Relaxed structures from a DFT study of AlHBr2 adsorbed on W(110)

They can include metastable forms and reference structures, such as a clean host or a free molecule. Learned potentials proposed many of the starting structures, and made any amorphous part.

A slab (AlBr2HW64), relaxed in rev-vdW-DF2 with the first 32 atoms held:
68
Lattice="10.9878 0 0 -3.6626 10.3594 0 0 0 25" pbc="T T F"
W 0 0 6
W 2.747 0 6
W 5.494 0 6
W 8.241 0 6
W -0.916 2.59 6
W 1.831 2.59 6
W 4.578 2.59 6
W 7.325 2.59 6
W -1.831 5.18 6
W 0.916 5.18 6
W 3.663 5.18 6
W 6.41 5.18 6
W -2.747 7.769 6
W 0 7.769 6
W 2.747 7.769 6
W 5.494 7.769 6
W 0.916 1.295 8.243
W 3.663 1.295 8.243
W 6.41 1.295 8.243
W 9.156 1.295 8.243
W 0 3.885 8.243
W 2.747 3.885 8.243
W 5.494 3.885 8.243
W 8.241 3.885 8.243
W -0.916 6.475 8.243
W 1.831 6.475 8.243
W 4.578 6.475 8.243
W 7.325 6.475 8.243
W -1.831 9.064 8.243
W 0.916 9.064 8.243
W 3.663 9.064 8.243
W 6.41 9.064 8.243
W 2.742 0.006 10.492
W 5.491 0.002 10.486
W 8.235 0.002 10.491
W 1.818 2.599 10.506
W 4.571 2.592 10.492
W 7.321 2.592 10.486
W 10.072 2.578 10.484
W -1.822 5.173 10.49
W 0.927 5.184 10.484
W 3.67 5.181 10.484
W 6.416 5.177 10.485
W -2.743 7.764 10.485
W -0.003 7.773 10.486
W 2.744 7.774 10.491
W 5.494 7.77 10.497
W 7.326 10.351 10.484
W 3.67 1.29 12.643
W 9.125 1.285 12.637
W 1.83 6.507 12.637
W 4.586 6.488 12.643
W 6.399 9.052 12.642
W 0.897 1.228 12.702
W 6.399 1.295 12.658
W -0.047 3.918 12.707
W 2.804 3.925 12.701
W 5.528 3.89 12.652
W 8.224 3.885 12.662
W -0.921 6.49 12.662
W 7.331 6.47 12.659
W -1.825 9.03 12.652
W 0.912 9.074 12.658
W 3.657 9.069 12.666
H -0.216 4.037 14.584
Al 1.223 3.02 14.764
Br 0.761 0.897 15.631
Br 3.071 4.16 15.635

A slab (AlBr2HW64), relaxed in rev-vdW-DF2 with the first 32 atoms held:
68
Lattice="10.9878 0 0 -3.6626 10.3594 0 0 0 25" pbc="T T F"
W 0 0 6
W 2.747 0 6
W 5.494 0 6
W 8.241 0 6
W -0.916 2.59 6
W 1.831 2.59 6
W 4.578 2.59 6
W 7.325 2.59 6
W -1.831 5.18 6
W 0.916 5.18 6
W 3.663 5.18 6
W 6.41 5.18 6
W -2.747 7.769 6
W 0 7.769 6
W 2.747 7.769 6
W 5.494 7.769 6
W 0.916 1.295 8.243
W 3.663 1.295 8.243
W 6.41 1.295 8.243
W 9.156 1.295 8.243
W 0 3.885 8.243
W 2.747 3.885 8.243
W 5.494 3.885 8.243
W 8.241 3.885 8.243
W -0.916 6.475 8.243
W 1.831 6.475 8.243
W 4.578 6.475 8.243
W 7.325 6.475 8.243
W -1.831 9.064 8.243
W 0.916 9.064 8.243
W 3.663 9.064 8.243
W 6.41 9.064 8.243
W 2.738 0.003 10.487
W 8.235 0.01 10.499
W 10.975 0.01 10.499
W -0.915 2.591 10.494
W 1.833 2.591 10.488
W 4.59 2.587 10.499
W 7.329 2.595 10.484
W -1.818 5.199 10.461
W 0.921 5.177 10.49
W 3.676 5.171 10.499
W 6.41 5.181 10.494
W 0.003 7.773 10.493
W 2.752 7.762 10.487
W 5.495 7.772 10.488
W 8.237 7.774 10.49
W 1.818 10.34 10.455
W 3.632 1.285 12.647
W 8.284 3.947 12.614
W -0.923 6.465 12.649
W 0.905 9.049 12.633
W 3.663 9.032 12.647
W 6.367 1.235 12.654
W 0.926 1.299 12.658
W 0.015 3.892 12.66
W 2.747 3.882 12.656
W 1.831 6.466 12.663
W 4.579 6.486 12.658
W 7.326 6.492 12.66
W -1.839 9.062 12.663
W 6.406 9.063 12.655
W 9.186 1.304 12.754
W 5.492 3.916 12.754
H 6.289 1.128 14.483
Al 7.309 2.567 14.688
Br 9.159 1.385 15.649
Br 5.582 3.918 15.652

A slab (AlBr2HW64), relaxed in rev-vdW-DF2 with the first 32 atoms held:
68
Lattice="10.9878 0 0 -3.6626 10.3594 0 0 0 25" pbc="T T F"
W 0 0 6
W 2.747 0 6
W 5.494 0 6
W 8.241 0 6
W -0.916 2.59 6
W 1.831 2.59 6
W 4.578 2.59 6
W 7.325 2.59 6
W -1.831 5.18 6
W 0.916 5.18 6
W 3.663 5.18 6
W 6.41 5.18 6
W -2.747 7.769 6
W 0 7.769 6
W 2.747 7.769 6
W 5.494 7.769 6
W 0.916 1.295 8.243
W 3.663 1.295 8.243
W 6.41 1.295 8.243
W 9.156 1.295 8.243
W 0 3.885 8.243
W 2.747 3.885 8.243
W 5.494 3.885 8.243
W 8.241 3.885 8.243
W -0.916 6.475 8.243
W 1.831 6.475 8.243
W 4.578 6.475 8.243
W 7.325 6.475 8.243
W -1.831 9.064 8.243
W 0.916 9.064 8.243
W 3.663 9.064 8.243
W 6.41 9.064 8.243
W 5.485 0.001 10.493
W 8.236 0.003 10.485
W 10.984 0.002 10.489
W -0.915 2.587 10.486
W 1.834 2.589 10.49
W 4.584 2.574 10.493
W 7.317 2.596 10.494
W -1.828 5.177 10.493
W 0.916 5.178 10.486
W 3.669 5.172 10.496
W 6.412 5.192 10.471
W -2.745 7.771 10.495
W 0.003 7.767 10.492
W 2.749 7.767 10.486
W 5.49 7.773 10.486
W -0.919 10.358 10.487
W 0.893 1.293 12.645
W 2.729 3.9 12.643
W 8.267 3.899 12.636
W 7.331 6.482 12.647
W 0.91 9.036 12.647
W 3.667 9.038 12.647
W -1.84 9.055 12.649
W 3.631 1.263 12.71
W 6.435 1.262 12.69
W 9.169 1.296 12.651
W 0.008 3.89 12.66
W 5.498 3.94 12.714
W -0.913 6.474 12.665
W 1.828 6.468 12.661
W 4.573 6.497 12.658
W 6.402 9.062 12.656
H 5.468 4.098 14.614
Al 5.119 2.396 14.752
Br 7.002 1.141 15.529
Br 3.126 1.52 15.621

A slab (AlBr2HW64), relaxed in rev-vdW-DF2 with the first 32 atoms held:
68
Lattice="10.9878 0 0 -3.6626 10.3594 0 0 0 25" pbc="T T F"
W 0 0 6
W 2.747 0 6
W 5.494 0 6
W 8.241 0 6
W -0.916 2.59 6
W 1.831 2.59 6
W 4.578 2.59 6
W 7.325 2.59 6
W -1.831 5.18 6
W 0.916 5.18 6
W 3.663 5.18 6
W 6.41 5.18 6
W -2.747 7.769 6
W 0 7.769 6
W 2.747 7.769 6
W 5.494 7.769 6
W 0.916 1.295 8.243
W 3.663 1.295 8.243
W 6.41 1.295 8.243
W 9.156 1.295 8.243
W 0 3.885 8.243
W 2.747 3.885 8.243
W 5.494 3.885 8.243
W 8.241 3.885 8.243
W -0.916 6.475 8.243
W 1.831 6.475 8.243
W 4.578 6.475 8.243
W 7.325 6.475 8.243
W -1.831 9.064 8.243
W 0.916 9.064 8.243
W 3.663 9.064 8.243
W 6.41 9.064 8.243
W 2.742 0.003 10.492
W 5.49 0.002 10.494
W 1.828 2.594 10.488
W 4.579 2.588 10.488
W 7.324 2.578 10.487
W 10.063 2.586 10.481
W -1.824 5.174 10.517
W 0.92 5.198 10.474
W 3.669 5.181 10.482
W 6.423 5.171 10.501
W -2.742 7.762 10.496
W 0.008 7.779 10.481
W 2.746 7.767 10.49
W 5.497 7.765 10.484
W 4.57 10.346 10.467
W 7.322 10.353 10.483
W 2.777 3.883 12.648
W 1.828 6.479 12.639
W -1.828 9.077 12.645
W 3.676 9.079 12.646
W 0.904 1.271 12.687
W 3.654 1.292 12.664
W 6.406 1.308 12.661
W 9.132 1.272 12.662
W 8.247 3.833 12.74
W 0.079 3.885 12.709
W 5.489 3.877 12.651
W -0.888 6.481 12.694
W 4.582 6.47 12.652
W 7.261 6.512 12.678
W 0.918 9.066 12.654
W 6.429 9.066 12.659
H 0.073 4.037 14.524
Al -0.805 2.488 14.743
Br 8.528 5.689 14.786
Br 10.031 2.346 17.002

A slab (AlBr2HW64), relaxed in rev-vdW-DF2 with the first 32 atoms held:
68
Lattice="10.9878 0 0 -3.6626 10.3594 0 0 0 25" pbc="T T F"
W 0 0 6
W 2.747 0 6
W 5.494 0 6
W 8.241 0 6
W -0.916 2.59 6
W 1.831 2.59 6
W 4.578 2.59 6
W 7.325 2.59 6
W -1.831 5.18 6
W 0.916 5.18 6
W 3.663 5.18 6
W 6.41 5.18 6
W -2.747 7.769 6
W 0 7.769 6
W 2.747 7.769 6
W 5.494 7.769 6
W 0.916 1.295 8.243
W 3.663 1.295 8.243
W 6.41 1.295 8.243
W 9.156 1.295 8.243
W 0 3.885 8.243
W 2.747 3.885 8.243
W 5.494 3.885 8.243
W 8.241 3.885 8.243
W -0.916 6.475 8.243
W 1.831 6.475 8.243
W 4.578 6.475 8.243
W 7.325 6.475 8.243
W -1.831 9.064 8.243
W 0.916 9.064 8.243
W 3.663 9.064 8.243
W 6.41 9.064 8.243
W 2.75 0.013 10.471
W -0.914 2.588 10.486
W 1.828 2.594 10.486
W 4.581 2.592 10.495
W 7.328 2.588 10.492
W 0.912 5.183 10.484
W 3.659 5.182 10.489
W 6.406 5.178 10.487
W 9.148 5.181 10.493
W -2.741 7.754 10.493
W -0.008 7.776 10.494
W 2.748 7.767 10.486
W 5.497 7.769 10.49
W -3.656 10.352 10.496
W 1.835 10.357 10.493
W 4.579 10.358 10.486
W 3.668 1.303 12.647
W 0.004 3.859 12.647
W 5.486 3.876 12.649
W 8.236 3.858 12.647
W 4.556 6.473 12.644
W 0.941 9.079 12.637
W 6.391 9.081 12.643
W 0.911 1.318 12.659
W 6.412 1.295 12.666
W 9.153 1.29 12.661
W 2.74 3.882 12.656
W -0.89 6.442 12.688
W 7.295 6.444 12.711
W 1.844 6.476 12.651
W -1.828 9.12 12.715
W 3.671 9.069 12.66
H -1.87 9.275 14.614
Al -2.196 7.573 14.755
Br -0.318 6.325 15.542
Br 6.79 6.717 15.623
